Relaxed structures: P-3m1 SrMg2As2(10-11) on P-4m2 AlInAs2(112) [zincblende (110)]

4 cells of SrMg2As2(10-11) on 3 of AlInAs2(112), with [1-10-1] along [20-1]; the film is strained by +4.2% and −4.4% in the plane and +0.4% along its normal. The learned potential PET-MAD placed the film on the substrate, for up to three pairs of terminations. DFT then relaxed up to 6 Å on each side of the interface, with the rest of the substrate held and the rest of the film rigid, and the same atoms of each slab alone.

The interface (33 Al, 114 As, 33 In, 48 Mg and 24 Sr atoms), relaxed in r2SCAN+rVV10:
252
Lattice="5.8546 8.3105 0 -11.7091 8.3105 0 0 0 56" pbc="T T F"
As -1.545 1.824 7.068
As -7.4 10.134 7.068
As -1.545 10.134 7.068
As -7.604 6.201 7.242
As -1.749 6.201 7.242
As 4.106 6.201 7.242
In -0.42 4.046 7.83
In -6.275 12.356 7.83
In -0.421 12.356 7.83
Al -6.288 8.14 7.874
Al -0.433 8.14 7.874
Al 5.421 8.14 7.874
In -8.762 10.237 9.345
In -2.907 10.237 9.345
In 2.947 10.237 9.345
Al -2.927 6.101 9.399
Al 2.928 6.101 9.399
As -10.25 8.08 9.392
As -4.395 8.08 9.392
As 1.459 8.08 9.392
Al -2.927 14.411 9.399
As -4.373 4.103 9.586
As 1.482 4.103 9.586
As -4.373 12.414 9.586
As -7.334 6.022 11.433
As -1.48 6.022 11.433
As -7.334 14.332 11.433
As -1.504 2.053 11.601
Al -0.013 4.028 11.563
In -5.879 8.201 11.569
In -0.025 8.201 11.569
As -7.359 10.363 11.601
As -1.504 10.363 11.601
Al -5.868 12.339 11.563
Al -0.013 12.339 11.563
In -5.879 16.512 11.569
As -4.391 3.958 13.527
As 1.464 3.957 13.527
As -4.391 12.268 13.527
In -2.927 6.125 13.617
In 2.927 6.125 13.617
Al -8.782 10.28 13.617
Al -2.927 10.28 13.617
Al 2.927 10.28 13.617
In -2.927 14.435 13.617
As -10.245 8.292 13.706
As -4.391 8.292 13.706
As 1.464 8.292 13.706
As -1.464 1.895 15.605
As -7.318 10.206 15.605
As -1.464 10.206 15.605
In 0 4.063 15.694
Al -5.855 8.218 15.694
Al 0 8.218 15.694
In -5.855 12.373 15.694
In 0 12.373 15.694
Al -5.855 16.529 15.694
As -7.318 6.23 15.783
As -1.464 6.23 15.783
As -7.318 14.541 15.783
As -10.246 8.144 17.683
As -4.391 8.144 17.683
As 1.464 8.144 17.683
Al -2.927 6.156 17.772
Al 2.927 6.156 17.772
In -8.782 10.311 17.772
In -2.927 10.311 17.772
In 2.927 10.311 17.772
Al -2.927 14.466 17.772
As -4.391 4.168 17.861
As 1.464 4.168 17.861
As -4.391 12.478 17.861
Al 0 4.093 19.849
As -7.318 6.081 19.76
As -1.464 6.081 19.76
In -5.855 8.249 19.849
In 0 8.249 19.849
Al -5.855 12.404 19.849
Al 0 12.404 19.849
As -7.318 14.392 19.76
In -5.855 16.559 19.849
As -1.464 2.106 19.938
As -7.318 10.416 19.938
As -1.464 10.416 19.938
As -4.391 4.019 21.838
As 1.464 4.019 21.838
As -4.391 12.33 21.838
In -2.927 6.187 21.927
In 2.927 6.187 21.927
Al -8.782 10.342 21.927
Al -2.927 10.342 21.927
Al 2.927 10.342 21.927
In -2.927 14.497 21.927
As -10.246 8.354 22.016
As -4.391 8.354 22.016
As 1.464 8.354 22.016
As -1.455 1.925 23.895
As -7.352 10.286 23.942
As -1.459 10.251 23.885
In 0.011 4.081 23.989
As -1.419 6.278 24.035
Al -5.904 8.303 23.958
Al 0.021 8.281 24.032
In -0.04 12.443 23.965
As -7.347 6.306 24.099
In -5.801 12.409 24.079
As -7.279 14.578 24.068
Al -5.814 16.568 24.061
Al -2.946 6.29 25.944
As -4.411 8.226 25.915
Al 2.969 6.187 26.043
In 2.893 10.362 26.017
As 1.512 4.175 26.147
As -4.37 4.275 26.11
As 1.488 8.164 26.055
In -2.875 10.338 26.077
Al -2.916 14.521 26.127
As -10.286 8.177 26.156
In -8.728 10.293 26.194
As -4.342 12.515 26.284
Al -0.428 4.184 27.582
Al -0.386 12.483 27.65
In -6.032 8.29 27.937
As -1.656 6.197 27.964
As 4.151 5.994 28.116
In 5.482 8.231 28.183
As -1.332 10.364 28.169
As -1.64 2.213 28.281
As -7.512 6.135 28.279
In 0.132 8.114 28.331
Al -5.88 12.501 28.279
As -7.318 10.482 28.396
Mg -2.803 10.983 30.224
Mg -3.831 15.109 30.185
Mg -1.784 6.76 30.48
Mg -0.08 2.63 30.581
As -4.817 12.73 30.649
As 5.7 8.355 30.955
As -3.589 8.609 30.991
Sr 3.709 5.961 31.126
As 0.717 7.571 31.076
Sr 2.205 10.254 31.089
As -2.014 4.385 31.266
Sr -5.056 5.972 31.315
Sr -6.454 10.136 31.295
As 2.221 3.373 31.553
As -0.599 11.663 31.572
As -7.789 7.498 31.728
Mg -1.186 9.233 32.227
Mg 0.302 5.058 32.289
Mg -9.751 9.169 32.336
Mg -2.475 13.334 32.333
Mg -3.963 8.542 33.63
Mg 4.926 8.534 33.616
Mg -5.404 12.731 33.586
Mg -2.473 4.375 33.762
As -7.363 14.424 34.344
As -4.445 6.105 34.445
As 2.911 10.203 34.374
As -5.896 10.297 34.401
Sr -8.906 11.798 34.641
Sr -7.393 7.622 34.737
Sr 1.38 7.637 34.675
Sr -0.076 11.755 34.671
As -0.129 5.028 34.946
As -10.399 9.143 34.933
As -1.609 9.12 34.868
As -3.122 13.285 34.885
Mg -0.656 2.54 35.668
Mg -2.12 6.695 35.668
Mg -3.583 10.85 35.668
Mg -5.047 15.005 35.668
Mg -4.886 6.037 37.039
Mg 3.896 6.037 37.039
Mg -6.349 10.192 37.039
Mg 2.432 10.192 37.039
As -6.859 7.753 37.812
As 1.923 7.753 37.812
As -8.322 11.908 37.812
As 0.459 11.908 37.812
Sr 0.412 5.108 38.054
Sr -9.833 9.263 38.054
Sr -1.051 9.263 38.054
Sr -2.515 13.418 38.054
As -1.103 2.464 38.298
As -2.566 6.619 38.298
As -4.03 10.774 38.298
As -5.494 14.929 38.298
Mg -3.08 4.181 39.069
Mg -4.544 8.336 39.069
Mg 4.238 8.336 39.069
Mg -6.008 12.491 39.069
Mg -7.31 7.678 40.441
Mg 1.472 7.677 40.441
Mg -8.774 11.833 40.441
Mg 0.008 11.833 40.441
As 0.962 5.238 41.213
As -9.283 9.394 41.213
As -0.501 9.394 41.213
As -1.965 13.549 41.213
Sr -0.548 2.593 41.455
Sr -2.012 6.748 41.455
Sr -3.476 10.904 41.455
Sr -4.939 15.059 41.455
As -3.527 4.104 41.699
As -4.991 8.26 41.699
As 3.791 8.26 41.699
As -6.454 12.415 41.699
Mg -5.505 5.821 42.471
Mg 3.277 5.821 42.471
Mg -6.968 9.977 42.471
Mg 1.813 9.977 42.471
Mg 0.511 5.163 43.842
Mg -9.734 9.318 43.842
Mg -0.952 9.318 43.842
Mg -2.416 13.474 43.842
As 0.006 2.714 44.565
As -1.458 6.869 44.565
As -2.921 11.024 44.565
As -4.385 15.18 44.565
Sr -2.966 4.225 44.837
Sr -4.429 8.38 44.837
Sr 4.353 8.38 44.837
Sr -5.893 12.536 44.837
As -5.965 5.751 45.127
As 2.817 5.751 45.127
As -7.429 9.906 45.127
As 1.353 9.906 45.127
Mg 2.289 3.305 45.885
Mg -7.957 7.461 45.885
Mg 0.825 7.461 45.885
Mg -0.638 11.616 45.885
Mg -0.526 2.62 47.159
Mg -1.989 6.775 47.159
Mg -3.453 10.931 47.159
Mg -4.917 15.086 47.159
As -2.444 4.349 47.998
As -3.908 8.504 47.998
As 4.874 8.504 47.998
As -5.372 12.659 47.998
Sr -5.361 5.881 48.245
Sr 3.421 5.881 48.245
Sr -6.824 10.036 48.245
Sr 1.958 10.036 48.245
As 1.838 3.284 48.531
As -8.407 7.439 48.531
As 0.375 7.439 48.531
As -1.089 11.594 48.531
Mg -0.126 4.984 48.946
Mg -10.371 9.14 48.946
Mg -1.589 9.139 48.946
Mg -3.053 13.295 48.946

The strained slab of P-3m1 SrMg2As2(10-11) alone (48 As, 48 Mg and 24 Sr atoms), relaxed in r2SCAN+rVV10:
120
Lattice="5.8546 8.3105 0 -11.7091 8.3105 0 0 0 32" pbc="T T F"
Mg -0.011 2.716 6.808
Mg -1.475 6.873 6.808
Mg -2.939 11.028 6.807
Mg -4.403 15.183 6.808
As -1.975 4.417 7.226
As -3.439 8.572 7.226
As 5.342 8.571 7.226
As -4.902 12.727 7.226
Sr -5.031 5.981 7.512
Sr 3.755 5.978 7.511
Sr -6.489 10.132 7.511
Sr 2.287 10.136 7.511
As 2.308 3.351 7.759
As -7.938 7.506 7.759
As 0.843 7.507 7.76
As -0.619 11.661 7.758
Mg 0.387 5.079 8.597
Mg -9.859 9.235 8.597
Mg -1.077 9.235 8.599
Mg -2.541 13.39 8.598
Mg -2.428 4.395 9.87
Mg -3.892 8.55 9.872
Mg 4.889 8.551 9.87
Mg -5.356 12.705 9.871
As -4.42 6.106 10.631
As -5.883 10.261 10.632
As 2.898 10.262 10.632
As -7.347 14.417 10.632
Sr -7.415 7.63 10.922
Sr 1.369 7.629 10.922
Sr -8.88 11.786 10.922
Sr -0.094 11.784 10.924
As -0.145 4.988 11.192
As -10.391 9.143 11.193
As -1.609 9.144 11.193
As -3.072 13.299 11.193
Mg -0.653 2.538 11.914
Mg -2.117 6.694 11.914
Mg -3.58 10.849 11.914
Mg -5.044 15.004 11.914
Mg -4.883 6.035 13.286
Mg 3.899 6.035 13.286
Mg -6.346 10.191 13.286
Mg 2.436 10.191 13.286
As -6.856 7.752 14.058
As 1.926 7.752 14.058
As -8.319 11.907 14.058
As 0.463 11.907 14.058
Sr 0.416 5.106 14.3
Sr -9.83 9.262 14.3
Sr -1.048 9.262 14.3
Sr -2.512 13.417 14.3
As -1.099 2.462 14.544
As -2.563 6.618 14.544
As -4.027 10.773 14.544
As -5.49 14.928 14.544
Mg -3.077 4.179 15.316
Mg -4.541 8.335 15.316
Mg 4.241 8.335 15.316
Mg -6.004 12.49 15.316
Mg -7.307 7.676 16.687
Mg 1.475 7.676 16.687
Mg -8.77 11.832 16.687
Mg 0.011 11.831 16.687
As 0.966 5.237 17.46
As -9.28 9.393 17.46
As -0.498 9.393 17.46
As -1.962 13.548 17.46
Sr -0.545 2.592 17.702
Sr -2.009 6.747 17.702
Sr -3.472 10.902 17.702
Sr -4.936 15.058 17.702
As -3.524 4.103 17.946
As -4.987 8.258 17.946
As 3.795 8.258 17.946
As -6.451 12.414 17.946
Mg -5.501 5.82 18.717
Mg 3.28 5.82 18.717
Mg -6.965 9.975 18.717
Mg 1.817 9.975 18.717
Mg 0.514 5.162 20.089
Mg -9.731 9.317 20.089
Mg -0.949 9.317 20.089
Mg -2.413 13.472 20.089
As 0.009 2.713 20.811
As -1.454 6.868 20.811
As -2.918 11.023 20.811
As -4.382 15.178 20.811
Sr -2.962 4.224 21.083
Sr -4.426 8.379 21.083
Sr 4.356 8.379 21.083
Sr -5.89 12.534 21.083
As -5.962 5.75 21.373
As 2.82 5.75 21.373
As -7.426 9.905 21.373
As 1.356 9.905 21.373
Mg 2.292 3.304 22.131
Mg -7.953 7.459 22.131
Mg 0.829 7.459 22.131
Mg -0.635 11.615 22.131
Mg -0.522 2.619 23.405
Mg -1.986 6.774 23.405
Mg -3.45 10.929 23.405
Mg -4.913 15.085 23.405
As -2.441 4.347 24.244
As -3.905 8.503 24.244
As 4.877 8.503 24.244
As -5.368 12.658 24.244
Sr -5.357 5.88 24.491
Sr 3.425 5.88 24.491
Sr -6.821 10.035 24.491
Sr 1.961 10.035 24.491
As 1.842 3.282 24.778
As -8.404 7.438 24.778
As 0.378 7.437 24.778
As -1.086 11.593 24.778
Mg -0.123 4.983 25.193
Mg -10.368 9.138 25.193
Mg -1.586 9.138 25.193
Mg -3.05 13.293 25.193
